Relaxed structures: Fm-3m Ag(100) on Fm-3m LaBi(100)

5 cells of Ag(100) on 2 of LaBi(100), with [031] along [001]; the film is strained by +2.7% and +2.7% in the plane and −3.8% along its normal. The learned potential PET-MAD placed the film on the substrate, for up to three pairs of terminations. DFT then relaxed up to 6 Å on each side of the interface, with the rest of the substrate held and the rest of the film rigid, and the same atoms of each slab alone.

The interface (Ag30Bi8La8), relaxed in r2SCAN+rVV10:
46
Lattice="4.6882 4.6882 0 -4.6882 4.6882 0 0 0 35.84" pbc="T T F"
Bi -0.005 0.016 6.75
Bi -0.005 4.704 6.75
La -2.348 2.364 6.884
La 2.34 2.364 6.884
La -0.002 0.012 10.039
La -0.002 4.701 10.039
Bi -2.351 2.354 10.095
Bi 2.337 2.354 10.095
Bi -0.009 0.015 13.36
La -2.352 2.36 13.37
La 2.336 2.359 13.371
Bi -0.008 4.703 13.369
La -0.013 0.022 16.623
La -0.012 4.702 16.646
Bi -2.361 2.363 16.704
Bi 2.334 2.363 16.704
Ag -0.921 1.972 19.261
Ag 2.722 3.826 19.259
Ag -2.779 5.622 19.265
Ag 0.873 7.474 19.263
Ag -0.03 4.727 19.626
Ag -0.028 0.036 21.165
Ag 0.926 2.775 21.3
Ag -1.979 3.77 21.301
Ag 1.925 5.677 21.3
Ag -0.982 6.678 21.302
Ag -0.955 1.909 23.247
Ag 2.788 3.798 23.248
Ag -0.029 4.726 23.225
Ag -2.845 5.652 23.246
Ag 0.899 7.541 23.248
Ag -0.028 0.037 25.195
Ag 0.909 2.85 25.195
Ag -1.903 3.788 25.195
Ag 1.847 5.663 25.195
Ag -0.966 6.601 25.195
Ag -0.968 1.911 27.168
Ag 2.782 3.787 27.168
Ag -0.031 4.724 27.168
Ag -2.843 5.662 27.168
Ag 0.907 7.537 27.168
Ag -0.032 0.038 29.091
Ag 0.906 2.851 29.091
Ag -1.907 3.788 29.091
Ag 1.844 5.663 29.091
Ag -0.969 6.601 29.091

The strained slab of Fm-3m Ag(100) alone (Ag30), relaxed in r2SCAN+rVV10:
30
Lattice="4.6882 4.6882 0 -4.6882 4.6882 0 0 0 23.04" pbc="T T F"
Ag -0.97 1.919 6.644
Ag 2.781 3.795 6.644
Ag -0.032 4.732 6.644
Ag -2.845 5.67 6.644
Ag 0.906 7.545 6.644
Ag -0.031 0.043 8.568
Ag 0.907 2.856 8.568
Ag -1.906 3.793 8.568
Ag 1.844 5.669 8.568
Ag -0.969 6.606 8.568
Ag -0.968 1.917 10.54
Ag 2.783 3.792 10.54
Ag -0.03 4.73 10.54
Ag -2.843 5.668 10.54
Ag 0.907 7.543 10.54
Ag -0.029 0.042 12.499
Ag 0.908 2.855 12.499
Ag -1.905 3.793 12.499
Ag 1.846 5.668 12.499
Ag -0.967 6.606 12.499
Ag -0.969 1.916 14.473
Ag 2.781 3.791 14.473
Ag -0.032 4.729 14.473
Ag -2.845 5.667 14.473
Ag 0.906 7.542 14.473
Ag -0.033 0.043 16.396
Ag 0.905 2.856 16.396
Ag -1.908 3.793 16.396
Ag 1.843 5.668 16.396
Ag -0.97 6.606 16.396
